Relaxed structures from a DFT study of an O vacancy near the interface of amorphous Al2O3 on amorphous InGaZn4O7

They can include metastable forms and reference structures, such as a clean host or a free molecule. Learned potentials proposed many of the starting structures, and made any amorphous part.

A periodic cell (Al52Ga11In11O154Zn44, charge +1, net moment 1 μB), relaxed in r2SCAN:
272
Lattice="11 0 0 0 11 0 0 0 25.5228" pbc="T T T"
Al 3.598 1.318 0.037
Zn 3.534 4.386 0.042
O 5.531 3.947 0.135
Zn 0.539 1.327 0.206
Al 10.614 4.573 0.309
Zn 2.232 6.938 0.347
O 8.51 7.604 0.317
Zn 10.505 7.885 0.387
Zn 5.083 8.61 0.399
Ga 6.633 0.444 0.513
In 7.289 5.641 0.483
O 6.979 9.659 0.619
O 3.202 8.811 0.765
Zn 8.584 2.294 1.389
O 2.924 5.576 1.442
O 6.007 7.103 1.478
O 3.935 1.835 1.696
O 10.402 1.6 1.832
O 7.684 4.038 1.975
O 6.862 1.367 2.103
O 10.726 4.521 2.119
O 0.853 7.619 2.055
In 7.733 8.376 2.188
In 5.616 3.139 2.323
Zn 4.396 6.465 2.412
Zn 1.28 5.719 2.596
Zn 2.384 8.905 2.595
Zn 10.736 10.97 2.846
O 9.49 9.476 2.917
O 1.663 10.648 3.045
Ga 3.038 0.918 3.067
Zn 0.338 2.807 3.158
O 4.728 4.789 3.331
O 8.806 6.833 3.487
Zn 10.559 7.909 3.498
In 8.921 4.666 3.556
O 3.733 7.865 3.628
O 6.936 9.528 3.696
Zn 6.337 0.546 3.808
O 2.136 2.411 3.784
O 4.409 10.902 3.764
O 5.419 2.385 4.42
Zn 5.177 8.967 4.432
O 1.785 5.473 4.489
Ga 8.666 10.027 4.635
O 10.217 3.394 4.698
In 3.277 3.859 4.746
O 10.317 0.15 4.837
Zn 5.651 5.689 4.811
O 0.829 8.298 4.921
O 7.436 4.85 5.018
Zn 2.551 7.269 5.114
O 7.683 0.455 5.338
Ga 8.14 6.932 5.344
Zn 1.024 10.296 5.354
O 6.33 7.331 5.481
Zn 4.409 0.66 5.615
Zn 9.488 1.582 5.923
In 0.27 4.846 5.918
O 8.886 8.648 5.863
O 2.551 0.31 6.126
In 6.491 3.222 6.133
O 4.625 4.611 6.103
O 9.631 6.161 6.163
O 5.064 9.785 6.214
O 1.851 3.623 6.67
In 10.74 7.95 6.749
O 3.363 7.732 6.802
Zn 6.69 10.781 6.9
Zn 1.615 1.681 7.015
O 5.508 1.458 7.077
O 8.266 2.491 7.132
Zn 5.515 8.134 7.2
Zn 3.081 9.659 7.279
O 0.872 9.568 7.382
O 10.795 1.549 7.577
O 0.762 6.205 7.609
Zn 4.719 5.105 7.959
O 6.282 4.013 8.197
Zn 2.502 6.884 8.27
O 6.787 9.581 8.412
Zn 9.756 2.937 8.496
Ga 2.036 3.9 8.531
O 5.672 6.74 8.529
Zn 4.294 1.244 8.56
Zn 0.186 10.899 8.602
Zn 7.035 2.304 8.719
O 2.654 2.188 8.899
O 3.912 10.36 8.915
Zn 7.242 5.551 8.988
Zn 10.461 5.71 9.065
O 3.202 5.153 9.166
O 8.884 4.608 9.274
O 0.482 3.978 9.493
In 8.284 8.822 9.627
O 9.663 10.336 9.714
O 2.483 7.754 9.932
O 5.771 1.41 9.953
Zn 5.694 10.315 10.043
O 8.622 2.151 10.053
O 1.255 0.049 10.253
O 10.486 7.223 10.261
O 7.579 7.065 10.421
Zn 5.511 7.323 10.364
In 2.907 9.671 10.676
Ga 8.669 0.522 10.857
In 2.223 1.776 10.982
Ga 8.486 3.752 11.089
Ga 1.133 7.333 11.078
Zn 3.503 5.171 11.213
O 4.856 8.913 11.239
O 7.383 10.243 11.174
O 6.659 4.003 11.269
Ga 5.489 2.543 11.368
Zn 10.906 10.145 11.448
Zn 0.506 4.412 11.452
O 3.792 3.253 11.579
O 3.557 0.368 11.79
O 9.681 4.97 11.832
Zn 9.051 6.934 11.754
O 4.974 6.201 11.927
O 1.742 5.825 12.06
O 1.237 8.89 12.051
O 0.788 2.673 12.213
O 9.797 0.482 12.277
O 9.423 8.672 12.607
O 8.458 2.684 12.839
Zn 6.491 5.352 12.753
Zn 4.75 7.891 12.971
Zn 7.785 9.603 13.022
O 5.72 1.625 13.066
Ga 10.204 2.075 13.2
Al 4.197 0.557 13.391
O 8.027 6.256 13.588
Zn 0.025 8.608 13.673
Zn 9.684 5.315 13.81
O 3.027 7.557 13.865
Zn 4.311 3.327 13.97
Al 2.022 6.098 14.029
Ga 7.129 2.458 14.093
O 6.371 8.342 14.075
Zn 1.636 2.642 14.171
O 2.706 4.437 14.219
O 0.224 6.688 14.213
O 3.283 1.681 14.284
O 6.179 4.098 14.289
O 4.251 9.993 14.296
O 10.473 3.724 14.391
O 0.228 1.272 14.454
O 7.215 10.656 14.566
O 1.243 9.64 14.827
Al 2.869 8.947 14.925
Al 7.577 7.322 14.96
Al 5.801 9.767 15.231
Al 0.36 10.995 15.566
O 7.802 1.902 15.733
O 9.058 7.813 15.828
O 9.702 10.414 15.934
Al 8.126 0.193 15.953
Al 5.88 4.781 16.031
O 4.333 5.704 15.981
O 1.822 6.031 15.977
Al 0.176 6.724 16.046
O 4.591 3.264 16.122
Al 10.747 3.76 16.108
Al 2.967 4.43 16.125
O 1.485 3.249 16.241
O 6.806 6.376 16.201
O 5.327 0.161 16.522
O 10.103 5.412 16.569
O 3.188 8.439 16.574
O 6.387 8.906 16.673
O 7.383 4.152 16.953
Al 9.717 8.966 16.963
O 0.881 0.518 17.083
Al 4.819 1.788 17.058
O 0.324 8.207 17.055
O 9.834 2.849 17.237
Al 3.483 6.496 17.376
Al 1.597 1.989 17.521
Al 7.936 2.525 17.514
Al 8.536 5.364 17.516
O 7.725 0.035 17.702
Al 6.404 7.456 17.77
Al 1.918 8.665 17.808
O 3.271 1.524 17.902
O 3.05 4.725 17.907
Al 6.07 10.251 17.953
O 6.14 2.326 18.177
O 5 6.559 18.408
O 7.761 6.591 18.543
O 2.393 7.198 18.602
O 9.446 9.426 18.662
O 2.207 10.032 18.839
O 1.071 2.932 18.915
O 5.962 8.819 19.048
O 8.752 1.902 19.098
Al 10.171 3.061 19.095
O 9.156 4.571 19.073
Al 8.916 0.139 19.236
Al 3.31 0.35 19.236
O 5.067 0.118 19.311
Al 2.481 4.18 19.456
Al 5.707 3.078 19.696
O 6.421 4.675 20.03
Al 5.162 5.92 20.046
O 3.9 3.078 20.063
O 1.102 5.28 20.053
Al 8.156 5.612 20.124
O 0.694 8.401 20.142
Al 9.968 8.504 20.063
O 10.65 0.234 20.259
Al 1.983 6.954 20.308
Al 1.166 10.132 20.408
O 9.295 6.993 20.457
Al 5.004 8.638 20.532
O 3.54 5.562 20.607
O 7.736 10.788 20.559
Al 6.08 0.321 20.846
O 2.428 0.423 20.786
O 10.495 3.003 20.941
O 3.276 8.329 20.956
O 5.858 2.042 21.126
O 5.832 7.155 21.155
Al 0.544 4.335 21.404
Al 10.718 1.402 21.671
O 9.49 9.166 21.664
O 5.28 9.956 21.655
Al 4.188 2.588 21.8
O 2.156 3.732 22.028
O 8.354 5.505 21.989
O 1.797 6.624 22.12
Al 9.005 7.254 22.188
Al 8.363 10.446 22.244
O 0.931 10.046 22.354
O 9.221 1.074 22.547
Al 3.249 5.318 22.474
Al 2.324 0.297 22.58
Al 2.936 8.055 22.727
O 3.934 1.124 22.778
O 4.65 4.04 22.755
O 1.042 1.595 22.942
O 6.809 0.291 22.997
O 10.766 4.785 22.951
Al 5.928 7.212 23.031
O 4.171 6.815 23.122
O 7.622 7.857 23.055
Al 8.935 4.527 23.29
O 10.405 7.465 23.283
O 7.516 3.329 23.357
Al 10.584 9.287 23.36
Al 5.047 10.538 23.383
Al 7.875 1.619 23.548
O 3.237 9.82 23.483
Al 0.796 6.33 23.643
Al 1.627 3.245 23.77
Al 5.977 4.146 23.896
O 8.917 9.878 23.93
O 2.258 5.072 24.072
O 6.446 5.818 24.076
O 5.74 8.825 24.105
O 1.913 7.84 24.217
Al 7.678 8.801 24.603
O 3.012 2.724 24.765
Al 2.099 9.544 25
O 5.033 0.376 25.091
O 0.375 3.157 25.11
O 9.009 4.712 25.073
O 0.271 9.514 25.071
O 7.99 1.436 25.272
O 0.311 6.125 25.413
O 2.149 0.296 25.5

A periodic cell (Al52Ga11In11O154Zn44), relaxed in r2SCAN:
272
Lattice="11 0 0 0 11 0 0 0 25.5228" pbc="T T T"
Al 3.572 1.335 0.041
Zn 3.499 4.401 0.083
O 5.505 3.977 0.178
Zn 0.519 1.345 0.25
Al 10.598 4.58 0.345
O 8.473 7.628 0.255
Zn 4.983 8.57 0.327
Zn 2.154 6.967 0.417
Ga 6.61 0.47 0.478
Zn 10.455 7.902 0.5
O 6.964 9.697 0.545
In 7.295 5.693 0.594
O 3.127 8.832 0.784
Zn 8.566 2.285 1.39
O 5.856 7.138 1.376
O 2.874 5.582 1.473
O 3.907 1.86 1.695
O 10.374 1.563 1.86
O 7.689 3.99 2.01
O 6.837 1.367 2.064
O 10.722 4.482 2.147
O 0.785 7.597 2.141
In 7.641 8.437 2.102
In 5.614 3.152 2.341
Zn 4.356 6.474 2.448
Zn 2.318 8.905 2.633
Zn 1.252 5.694 2.669
Zn 10.705 10.874 2.809
O 9.506 9.338 2.882
O 1.645 10.686 3
Ga 3.017 0.952 3.074
O 8.162 6.676 3.081
Zn 0.293 2.749 3.229
O 4.68 4.781 3.369
In 8.953 4.678 3.571
O 3.674 7.888 3.637
O 6.893 9.61 3.615
Zn 10.546 7.796 3.703
Zn 6.348 0.582 3.797
O 2.131 2.448 3.798
O 4.393 10.955 3.762
O 5.582 2.404 4.4
Zn 5.147 9 4.392
O 1.787 5.487 4.536
Ga 8.63 9.998 4.55
O 10.295 0.097 4.797
O 10.163 3.287 4.765
In 3.197 3.917 4.827
Zn 5.611 5.638 4.849
O 9.944 6.192 4.833
Ga 8.026 6.899 4.996
O 0.858 8.42 5.022
O 7.479 4.93 5.135
Zn 2.489 7.296 5.154
O 7.708 0.421 5.319
O 6.224 7.36 5.327
Zn 1.056 10.373 5.345
Zn 4.433 0.701 5.6
O 8.871 8.481 5.581
Zn 9.472 1.547 5.893
In 0.121 4.89 5.976
O 2.571 0.427 6.064
In 6.53 3.221 6.166
O 4.643 4.53 6.176
O 5.088 9.828 6.192
O 1.779 3.679 6.684
O 3.392 7.772 6.797
In 10.682 8.174 6.869
Zn 6.69 10.865 6.912
Zn 1.582 1.717 6.992
O 5.455 1.52 7.065
Zn 5.439 8.123 7.077
O 8.188 2.319 7.171
Zn 3.068 9.722 7.269
O 0.77 6.374 7.407
O 1 9.733 7.4
O 10.774 1.581 7.563
O 9.335 4.952 7.889
Zn 4.855 5.125 8.034
Zn 2.513 6.906 8.24
Zn 9.731 3.06 8.34
O 6.473 4.106 8.252
O 5.827 6.79 8.384
O 6.938 9.747 8.442
Ga 2.061 3.907 8.534
Zn 4.276 1.228 8.564
Zn 7.607 5.67 8.572
Zn 0.187 10.974 8.638
Zn 7.034 2.327 8.786
In 8.657 8.622 8.785
O 2.631 2.188 8.899
O 3.991 10.344 8.884
Zn 10.597 5.858 8.989
O 3.249 5.169 9.122
O 0.5 4.079 9.473
O 9.656 10.29 9.713
O 5.735 1.446 9.925
O 2.552 7.745 9.926
O 8.703 2.273 10.041
Zn 5.897 10.289 10.049
O 7.806 7.086 10.106
O 1.315 0.015 10.248
Zn 5.796 7.341 10.264
O 10.668 7.047 10.447
In 3.014 9.675 10.628
Ga 8.716 0.508 10.77
In 2.206 1.756 10.992
Zn 3.6 5.153 11.183
Ga 1.308 7.304 11.173
O 4.974 8.877 11.167
Ga 5.421 2.427 11.423
Ga 8.394 3.498 11.411
O 6.62 3.863 11.408
Zn 0.475 4.446 11.407
Zn 10.91 10.041 11.365
O 7.263 10.667 11.415
O 3.764 3.229 11.571
Zn 9.033 7.073 11.619
O 9.569 4.857 11.675
O 3.592 0.37 11.806
O 5.091 6.215 11.822
O 9.947 0.54 12.128
O 1.84 5.755 12.098
O 1.319 8.9 12.072
O 0.819 2.719 12.225
O 9.443 8.73 12.612
Zn 6.495 5.324 12.776
Zn 4.813 7.888 12.893
O 8.466 2.532 13.018
Zn 7.81 9.708 12.988
O 5.64 1.636 13.186
Ga 10.274 2.018 13.189
Al 4.146 0.528 13.442
O 8.065 6.277 13.513
Zn 9.738 5.348 13.668
Zn 0.056 8.628 13.651
O 3.098 7.527 13.852
Zn 4.327 3.26 14.037
Al 2.074 6.072 14.023
O 6.41 8.362 14.06
Ga 7.076 2.394 14.206
Zn 1.637 2.687 14.168
O 0.259 6.691 14.168
O 3.22 1.635 14.342
O 6.214 4.094 14.334
O 2.763 4.42 14.253
O 4.265 9.969 14.32
O 10.502 3.77 14.351
O 0.234 1.285 14.509
O 7.241 10.682 14.615
O 1.274 9.626 14.847
Al 7.622 7.324 14.911
Al 2.898 8.906 14.927
Al 5.831 9.761 15.229
Al 0.392 10.985 15.591
O 7.786 1.892 15.832
O 9.098 7.816 15.798
Al 8.141 0.186 16.017
Al 5.901 4.799 16.044
O 4.348 5.701 16.007
O 1.825 6.03 15.957
Al 0.176 6.734 16.007
O 9.724 10.421 15.97
O 4.604 3.251 16.146
Al 10.745 3.782 16.081
Al 2.976 4.432 16.143
O 1.481 3.265 16.25
O 6.841 6.392 16.17
O 5.326 0.164 16.543
O 10.11 5.43 16.562
O 3.197 8.406 16.585
O 6.378 8.903 16.684
O 7.38 4.177 16.986
Al 9.736 8.954 16.968
O 0.899 0.52 17.107
Al 4.83 1.784 17.098
O 0.341 8.195 17.055
O 9.842 2.887 17.235
Al 3.495 6.5 17.393
Al 1.603 2.003 17.524
Al 8.555 5.38 17.517
Al 7.944 2.564 17.553
O 7.721 10.988 17.747
Al 6.408 7.456 17.766
Al 1.927 8.654 17.818
O 3.273 1.537 17.928
O 3.046 4.731 17.923
Al 6.056 10.242 17.969
O 6.15 2.337 18.213
O 5.017 6.541 18.411
O 7.771 6.605 18.541
O 2.407 7.196 18.624
O 9.466 9.413 18.666
O 1.079 2.938 18.922
O 2.214 10.022 18.85
O 8.779 1.894 19.088
Al 10.189 3.073 19.093
O 9.15 4.571 19.078
O 5.932 8.812 19.057
Al 8.917 0.128 19.244
O 5.062 0.132 19.322
Al 3.302 0.351 19.252
Al 2.474 4.188 19.476
Al 5.701 3.09 19.724
O 6.421 4.686 20.047
O 3.898 3.092 20.092
O 1.093 5.287 20.067
Al 8.154 5.612 20.133
Al 5.155 5.925 20.061
Al 9.973 8.492 20.067
O 0.699 8.399 20.155
O 10.647 0.234 20.267
Al 1.984 6.954 20.33
Al 1.159 10.13 20.424
O 9.305 6.98 20.459
Al 4.987 8.642 20.55
O 3.532 5.569 20.624
O 7.727 10.792 20.56
O 2.413 0.418 20.799
Al 6.075 0.333 20.861
O 10.498 3.017 20.937
O 3.263 8.327 20.982
O 5.857 2.056 21.15
O 5.812 7.158 21.168
Al 0.527 4.355 21.429
Al 10.707 1.417 21.671
O 9.48 9.165 21.651
O 5.254 9.974 21.652
Al 4.189 2.607 21.832
O 2.143 3.75 22.047
O 8.339 5.521 22.004
O 1.783 6.622 22.141
Al 8.992 7.27 22.185
Al 8.362 10.453 22.239
O 0.908 10.054 22.378
O 9.2 1.095 22.527
Al 3.231 5.322 22.504
Al 2.301 0.308 22.598
O 3.913 1.134 22.781
O 4.647 4.057 22.791
Al 2.922 8.054 22.754
O 1.024 1.613 22.942
O 6.795 0.3 22.988
O 10.739 4.789 22.977
Al 5.919 7.209 23.045
O 7.596 7.895 23.016
O 4.16 6.811 23.146
Al 8.898 4.568 23.339
O 10.389 7.467 23.28
O 7.494 3.355 23.379
Al 10.571 9.28 23.388
Al 5.022 10.546 23.381
Al 7.857 1.641 23.533
O 3.213 9.825 23.492
Al 0.776 6.342 23.676
Al 1.602 3.26 23.789
O 8.913 9.893 23.914
Al 5.968 4.184 23.953
O 2.226 5.082 24.096
O 6.472 5.845 24.119
O 5.704 8.837 24.076
O 1.892 7.843 24.236
Al 7.661 8.818 24.574
O 2.999 2.745 24.768
Al 2.058 9.555 25.01
O 5.002 0.397 25.077
O 0.356 3.165 25.134
O 8.986 4.728 25.123
O 0.238 9.502 25.107
O 7.99 1.446 25.251
O 0.274 6.145 25.445
O 2.116 0.32 25.469

A periodic cell (Al52Ga11In11O154Zn44, charge +1, net moment 1 μB), relaxed in r2SCAN:
272
Lattice="11 0 0 0 11 0 0 0 25.5228" pbc="T T T"
Al 3.59 1.336 0.038
Zn 3.533 4.401 0.051
Zn 0.532 1.337 0.236
O 5.543 3.977 0.16
Al 10.615 4.581 0.342
O 8.489 7.627 0.273
Zn 2.199 6.953 0.377
Zn 10.48 7.889 0.428
Zn 5.023 8.598 0.357
Ga 6.632 0.479 0.493
In 7.307 5.684 0.525
O 6.979 9.701 0.573
O 3.155 8.822 0.788
Zn 8.581 2.321 1.393
O 5.942 7.139 1.416
O 2.92 5.585 1.451
O 3.93 1.874 1.692
O 10.389 1.589 1.861
O 7.716 4.053 2.022
O 6.858 1.389 2.083
O 0.799 7.587 2.102
In 7.679 8.44 2.126
O 10.735 4.516 2.157
In 5.64 3.175 2.316
Zn 4.388 6.494 2.418
Zn 1.306 5.7 2.632
Zn 2.305 8.902 2.627
Zn 10.701 10.913 2.823
O 9.505 9.39 2.943
Ga 3.03 0.954 3.05
O 1.648 10.695 3.018
Zn 0.321 2.771 3.206
O 8.465 6.813 3.228
O 4.737 4.817 3.341
In 8.98 4.724 3.597
Zn 10.502 7.751 3.587
O 3.716 7.902 3.613
O 6.916 9.602 3.648
Zn 6.336 0.605 3.812
O 2.146 2.439 3.803
O 4.398 10.97 3.776
O 5.532 2.453 4.394
Zn 5.175 9 4.394
O 1.85 5.468 4.504
Ga 8.636 10.016 4.601
O 10.201 3.344 4.747
O 10.29 0.13 4.823
In 3.299 3.879 4.77
Zn 5.655 5.676 4.825
O 0.907 8.418 4.869
O 7.515 4.958 5.133
O 9.999 6.307 5.135
Ga 8.086 6.926 5.14
Zn 2.55 7.292 5.106
O 7.689 0.45 5.324
Zn 1.053 10.366 5.28
O 6.275 7.373 5.373
Zn 4.381 0.645 5.628
O 8.827 8.576 5.811
Zn 9.464 1.56 5.921
In 0.265 4.848 5.924
O 2.526 0.354 6.124
O 4.664 4.588 6.145
In 6.503 3.236 6.169
O 5.081 9.811 6.188
In 10.747 8.034 6.643
O 1.847 3.651 6.686
O 3.355 7.765 6.796
Zn 6.665 10.867 6.898
O 5.421 1.512 7.05
Zn 1.578 1.705 7.018
Zn 5.43 8.14 7.115
O 8.172 2.353 7.164
Zn 2.989 9.681 7.301
O 0.744 6.328 7.444
O 0.873 9.63 7.368
O 10.758 1.595 7.572
Zn 4.797 5.126 8.015
O 9.197 4.962 8.079
Zn 2.492 6.89 8.249
O 6.382 4.072 8.257
Zn 9.71 3.082 8.362
O 5.77 6.786 8.42
O 6.862 9.717 8.421
Zn 4.262 1.212 8.567
Ga 2.053 3.89 8.553
Zn 0.16 10.945 8.596
Zn 7.493 5.638 8.67
Zn 7.012 2.325 8.785
O 2.611 2.165 8.897
In 8.543 8.639 8.937
O 3.941 10.327 8.882
Zn 10.551 5.851 9.028
O 3.22 5.167 9.131
O 0.479 4.072 9.465
O 9.623 10.283 9.667
O 5.72 1.425 9.93
O 2.517 7.737 9.925
O 8.67 2.267 10.037
Zn 5.836 10.29 10.062
O 7.737 7.099 10.174
O 1.275 10.993 10.213
Zn 5.702 7.331 10.292
O 10.602 7.133 10.409
In 2.971 9.66 10.645
Ga 8.694 0.513 10.761
In 2.172 1.732 10.984
Zn 3.561 5.146 11.204
Ga 1.254 7.307 11.159
O 4.929 8.882 11.186
Ga 5.399 2.446 11.41
Ga 8.38 3.508 11.404
O 6.605 3.88 11.386
Zn 0.461 4.421 11.409
Zn 10.881 10.03 11.364
O 7.276 10.586 11.362
O 3.732 3.219 11.533
O 9.56 4.868 11.668
Zn 9.008 7.055 11.668
O 3.552 0.358 11.806
O 5.052 6.207 11.846
O 9.937 0.548 12.093
O 1.792 5.759 12.079
O 1.298 8.899 12.067
O 0.803 2.704 12.22
O 9.441 8.745 12.603
Zn 6.472 5.322 12.784
Zn 4.793 7.889 12.92
O 8.447 2.522 12.996
Zn 7.79 9.693 12.99
O 5.629 1.63 13.158
Ga 10.256 2.011 13.187
Al 4.134 0.523 13.433
O 8.056 6.279 13.505
Zn 9.724 5.335 13.682
Zn 0.044 8.631 13.661
O 3.071 7.525 13.845
Al 2.047 6.07 14.018
Zn 4.322 3.255 14.061
O 6.41 8.365 14.053
Ga 7.064 2.38 14.198
Zn 1.63 2.672 14.165
O 2.751 4.418 14.23
O 0.232 6.689 14.153
O 3.22 1.632 14.341
O 10.482 3.748 14.345
O 6.209 4.085 14.329
O 4.258 9.962 14.313
O 0.23 1.261 14.483
O 7.23 10.694 14.6
O 1.266 9.62 14.849
Al 7.617 7.324 14.914
Al 2.889 8.9 14.928
Al 5.825 9.768 15.229
Al 0.382 10.979 15.589
O 7.784 1.892 15.822
O 9.107 7.806 15.79
O 1.797 6.02 15.934
Al 8.135 0.185 16.009
Al 5.894 4.796 16.047
O 4.337 5.702 15.992
Al 0.151 6.735 15.997
O 9.714 10.412 15.961
O 4.603 3.253 16.145
Al 10.737 3.773 16.076
Al 2.955 4.445 16.131
O 1.475 3.26 16.236
O 6.827 6.391 16.16
O 5.326 0.16 16.538
O 10.099 5.419 16.547
O 3.198 8.396 16.582
O 6.4 8.906 16.673
O 7.376 4.174 16.988
Al 9.731 8.95 16.969
O 0.887 0.524 17.102
Al 4.829 1.783 17.095
O 0.336 8.189 17.055
O 9.836 2.88 17.233
Al 3.51 6.503 17.394
Al 1.602 2.002 17.517
Al 8.561 5.364 17.522
Al 7.939 2.555 17.551
O 7.723 -0.001 17.743
Al 6.419 7.454 17.759
Al 1.924 8.647 17.815
O 3.272 1.533 17.92
O 3.04 4.738 17.907
Al 6.063 10.241 17.964
O 6.149 2.332 18.211
O 5.032 6.532 18.403
O 7.783 6.602 18.53
O 2.417 7.194 18.622
O 9.463 9.416 18.665
O 2.212 10.021 18.84
O 1.08 2.941 18.914
O 5.938 8.808 19.046
O 8.777 1.897 19.094
Al 10.19 3.067 19.093
O 9.164 4.572 19.082
Al 8.92 0.13 19.244
Al 3.303 0.347 19.241
O 5.063 0.122 19.316
Al 2.48 4.187 19.459
Al 5.708 3.092 19.722
O 6.434 4.687 20.05
O 3.903 3.099 20.077
O 1.108 5.282 20.067
Al 8.164 5.614 20.131
Al 5.17 5.928 20.058
Al 9.977 8.499 20.068
O 0.703 8.396 20.15
O 10.653 0.23 20.266
Al 1.994 6.954 20.325
Al 1.168 10.128 20.416
O 9.297 6.993 20.46
Al 4.997 8.649 20.544
O 3.546 5.577 20.619
O 7.733 10.792 20.565
Al 6.077 0.334 20.848
O 2.422 0.421 20.791
O 10.509 3.007 20.939
O 3.272 8.338 20.975
O 5.852 2.052 21.146
O 5.825 7.166 21.163
Al 0.55 4.337 21.419
Al 10.718 1.407 21.672
O 9.495 9.169 21.662
O 5.272 9.974 21.657
Al 4.177 2.609 21.82
O 2.167 3.737 22.044
O 8.363 5.517 22.005
O 1.797 6.626 22.135
Al 9.001 7.268 22.189
Al 8.366 10.452 22.244
O 0.927 10.05 22.369
O 9.216 1.087 22.536
Al 3.25 5.328 22.492
Al 2.316 0.306 22.589
Al 2.932 8.063 22.745
O 3.923 1.136 22.784
O 4.658 4.057 22.777
O 6.81 0.299 23.009
O 1.035 1.607 22.95
O 10.771 4.774 22.972
Al 5.927 7.221 23.036
O 7.609 7.893 23.026
O 4.17 6.822 23.141
Al 8.934 4.546 23.317
O 10.4 7.465 23.288
O 7.518 3.348 23.368
Al 10.583 9.287 23.374
Al 5.04 10.555 23.384
Al 7.876 1.634 23.543
O 3.23 9.831 23.498
Al 0.793 6.337 23.66
Al 1.616 3.259 23.786
Al 5.989 4.173 23.918
O 8.924 9.893 23.924
O 2.25 5.083 24.087
O 6.469 5.841 24.093
O 5.725 8.839 24.095
O 1.903 7.849 24.229
Al 7.669 8.824 24.581
O 3.014 2.744 24.765
Al 2.081 9.557 25.012
O 5.024 0.398 25.09
O 0.378 3.166 25.144
O 9.008 4.719 25.106
O 0.257 9.514 25.096
O 8.007 1.461 25.267
O 0.3 6.134 25.43
O 2.139 0.315 25.503
